Relaxed structures from a DFT study of these cases:
- Mo (Im-3m)
- pseudomorphic Mo on Rh(100)

They can include metastable forms and reference structures, such as a clean host or a free molecule. Learned potentials proposed many of the starting structures, and made any amorphous part.

Whole layers (MoRh9), relaxed in r2SCAN+rVV10 with the first 2 atoms held:
10
Lattice="2.6787 0 0 0 2.6787 0 0 0 37.2" pbc="T T F"
Rh 0 0 2
Rh 1.339 1.339 3.894
Rh 0 0 5.78
Rh 1.339 1.339 7.687
Rh 0 0 9.576
Rh 1.339 1.339 11.473
Rh 0 0 13.372
Rh 1.339 1.339 15.238
Rh 0 0 17.198
Mo 1.339 1.339 19.104

Whole layers (MoRh9), relaxed in PBEsol with the first 2 atoms held:
10
Lattice="2.673 0 0 0 2.673 0 0 0 37.1215" pbc="T T F"
Rh 0 0 1.996
Rh 1.337 1.337 3.886
Rh 0 0 5.767
Rh 1.337 1.337 7.669
Rh 0 0 9.555
Rh 1.337 1.337 11.447
Rh 0 0 13.342
Rh 1.337 1.337 15.204
Rh 0 0 17.157
Mo 1.337 1.337 19.051

Whole layers (MoRh9), relaxed in rev-vdW-DF2 with the first 2 atoms held:
10
Lattice="2.6953 0 0 0 2.6953 0 0 0 37.4306" pbc="T T F"
Rh 0 0 2.012
Rh 1.348 1.348 3.918
Rh 0 0 5.815
Rh 1.348 1.348 7.732
Rh 0 0 9.633
Rh 1.348 1.348 11.541
Rh 0 0 13.451
Rh 1.348 1.348 15.328
Rh 0 0 17.3
Mo 1.348 1.348 19.204

Whole layers (MoRh9), relaxed in RPBE with the first 2 atoms held:
10
Lattice="2.725 0 0 0 2.725 0 0 0 37.8443" pbc="T T F"
Rh 0 0 2.035
Rh 1.363 1.363 3.961
Rh 0 0 5.877
Rh 1.363 1.363 7.816
Rh 0 0 9.738
Rh 1.363 1.363 11.667
Rh 0 0 13.598
Rh 1.363 1.363 15.492
Rh 0 0 17.497
Mo 1.363 1.363 19.401

Whole layers (Mo2Rh9), relaxed in r2SCAN+rVV10 with the first 2 atoms held:
11
Lattice="2.6787 0 0 0 2.6787 0 0 0 37.2" pbc="T T F"
Rh 0 0 2
Rh 1.339 1.339 3.894
Rh 0 0 5.778
Rh 1.34 1.34 7.684
Rh 0.002 0.002 9.572
Rh 1.341 1.341 11.466
Rh 0.002 0.002 13.369
Rh 1.342 1.342 15.23
Rh 0.004 0.004 17.219
Mo 1.344 1.344 19.099
Mo 0.006 0.006 21.304

Whole layers (Mo2Rh9), relaxed in PBEsol with the first 2 atoms held:
11
Lattice="2.673 0 0 0 2.673 0 0 0 37.1215" pbc="T T F"
Rh 0 0 1.996
Rh 1.337 1.337 3.886
Rh 2.673 2.673 5.766
Rh 1.336 1.336 7.667
Rh 2.672 2.672 9.552
Rh 1.335 1.335 11.442
Rh 2.672 2.672 13.339
Rh 1.335 1.335 15.198
Rh 2.671 2.671 17.177
Mo 1.335 1.335 19.052
Mo 2.672 2.672 21.233

Whole layers (Mo2Rh9), relaxed in rev-vdW-DF2 with the first 2 atoms held:
11
Lattice="2.6953 0 0 0 2.6953 0 0 0 37.4306" pbc="T T F"
Rh 0 0 2.012
Rh 1.348 1.348 3.918
Rh 0 0 5.815
Rh 1.348 1.348 7.732
Rh 0 0 9.634
Rh 1.348 1.348 11.541
Rh 0 0 13.455
Rh 1.348 1.348 15.33
Rh 0 0 17.331
Mo 1.348 1.348 19.212
Mo 0.002 0.002 21.404

Whole layers (Mo2Rh9), relaxed in RPBE with the first 2 atoms held:
11
Lattice="2.725 0 0 0 2.725 0 0 0 37.8443" pbc="T T F"
Rh 0 0 2.035
Rh 1.363 1.363 3.961
Rh 0 0 5.877
Rh 1.363 1.363 7.816
Rh 0.001 0.001 9.738
Rh 1.363 1.363 11.665
Rh 0.001 0.001 13.601
Rh 1.364 1.364 15.492
Rh 0.002 0.002 17.528
Mo 1.364 1.364 19.41
Mo 0.003 0.003 21.611

Whole layers (Mo3Rh9), relaxed in r2SCAN+rVV10 with the first 2 atoms held:
12
Lattice="2.6787 0 0 0 2.6787 0 0 0 37.2" pbc="T T F"
Rh 0 0 2
Rh 1.339 1.339 3.894
Rh 0.002 0.002 5.78
Rh 1.343 1.343 7.686
Rh 0.005 0.005 9.575
Rh 1.346 1.346 11.469
Rh 0.008 0.008 13.373
Rh 1.349 1.349 15.237
Rh 0.011 0.011 17.215
Mo 1.352 1.352 19.122
Mo 0.016 0.016 21.364
Mo 1.359 1.359 23.594

Whole layers (Mo3Rh9), relaxed in PBEsol with the first 2 atoms held:
12
Lattice="2.673 0 0 0 2.673 0 0 0 37.1215" pbc="T T F"
Rh 0 0 1.996
Rh 1.337 1.337 3.886
Rh 2.673 2.673 5.767
Rh 1.336 1.336 7.667
Rh 2.672 2.672 9.552
Rh 1.335 1.335 11.442
Rh 2.671 2.671 13.341
Rh 1.334 1.334 15.201
Rh 2.67 2.67 17.169
Mo 1.333 1.333 19.07
Mo 2.671 2.671 21.288
Mo 1.338 1.338 23.489

Whole layers (Mo3Rh9), relaxed in rev-vdW-DF2 with the first 2 atoms held:
12
Lattice="2.6953 0 0 0 2.6953 0 0 0 37.4306" pbc="T T F"
Rh 0 0 2.012
Rh 1.348 1.348 3.918
Rh 0 0 5.815
Rh 1.347 1.347 7.732
Rh 2.695 2.695 9.634
Rh 1.347 1.347 11.54
Rh 2.695 2.695 13.455
Rh 1.346 1.346 15.33
Rh 0.004 0.004 17.323
Mo 1.353 1.353 19.225
Mo 0.011 0.011 21.467
Mo 1.763 1.763 23.666

Whole layers (Mo3Rh9), relaxed in RPBE with the first 2 atoms held:
12
Lattice="2.725 0 0 0 2.725 0 0 0 37.8443" pbc="T T F"
Rh 0 0 2.035
Rh 1.363 1.363 3.961
Rh 0 0 5.878
Rh 1.363 1.363 7.816
Rh 0 0 9.737
Rh 1.363 1.363 11.665
Rh 0 0 13.601
Rh 1.363 1.363 15.495
Rh 0 0 17.516
Mo 1.363 1.363 19.428
Mo 0.002 0.002 21.664
Mo 1.369 1.369 23.885

Whole layers (Mo3Rh9), relaxed in RPBE with the first 2 atoms held:
12
Lattice="2.725 0 0 0 2.725 0 0 0 37.8443" pbc="T T F"
Rh 0 0 2.035
Rh 1.363 1.363 3.961
Rh 0 0 5.878
Rh 1.362 1.362 7.816
Rh 2.724 2.724 9.738
Rh 1.362 1.362 11.665
Rh 2.724 2.724 13.601
Rh 1.36 1.36 15.493
Rh 0.002 0.002 17.519
Mo 1.367 1.367 19.424
Mo 0.004 0.005 21.679
Mo 1.795 1.796 23.879

Whole layers (Mo3Rh9), relaxed in r2SCAN+rVV10 with the first 2 atoms held:
12
Lattice="2.6787 0 0 0 2.6787 0 0 0 37.2" pbc="T T F"
Rh 0 0 2
Rh 1.339 1.339 3.894
Rh 0.001 0 5.78
Rh 1.341 1.34 7.685
Rh 0.002 0 9.573
Rh 1.342 1.34 11.468
Rh 0.004 0.001 13.372
Rh 1.343 1.34 15.234
Rh 0.008 0.004 17.212
Mo 1.349 1.345 19.117
Mo 0.046 0.041 21.366
Mo 1.715 1.71 23.577

Whole layers (MoRh9), relaxed in r2SCAN+rVV10 with the first 2 atoms held:
10
Lattice="2.6787 0 0 0 2.6787 0 0 0 37.2" pbc="T T F"
Rh 0 0 2
Rh 1.339 1.339 3.894
Rh 0 0 5.777
Rh 1.339 1.339 7.682
Rh 0 0 9.578
Rh 1.339 1.339 11.472
Rh 0 0 13.342
Rh 1.339 1.339 15.307
Mo 0 0 17.231
Rh 1.339 1.339 19.068

Whole layers (MoRh9), relaxed in PBEsol with the first 2 atoms held:
10
Lattice="2.673 0 0 0 2.673 0 0 0 37.1215" pbc="T T F"
Rh 0 0 1.996
Rh 1.337 1.337 3.886
Rh 0 0 5.765
Rh 1.337 1.337 7.666
Rh 0 0 9.558
Rh 1.337 1.337 11.449
Rh 0 0 13.315
Rh 1.337 1.337 15.273
Mo 0 0 17.193
Rh 1.337 1.337 19.023

Whole layers (MoRh9), relaxed in rev-vdW-DF2 with the first 2 atoms held:
10
Lattice="2.6953 0 0 0 2.6953 0 0 0 37.4306" pbc="T T F"
Rh 0 0 2.012
Rh 1.348 1.348 3.918
Rh 0 0 5.813
Rh 1.348 1.348 7.729
Rh 0 0 9.637
Rh 1.348 1.348 11.544
Rh 0 0 13.426
Rh 1.348 1.348 15.404
Mo 0 0 17.331
Rh 1.348 1.348 19.172

Whole layers (MoRh9), relaxed in RPBE with the first 2 atoms held:
10
Lattice="2.725 0 0 0 2.725 0 0 0 37.8443" pbc="T T F"
Rh 0 0 2.035
Rh 1.363 1.363 3.961
Rh 0 0 5.876
Rh 1.363 1.363 7.814
Rh 0 0 9.743
Rh 1.363 1.363 11.671
Rh 0 0 13.572
Rh 1.363 1.363 15.58
Mo 0 0 17.515
Rh 1.363 1.363 19.364
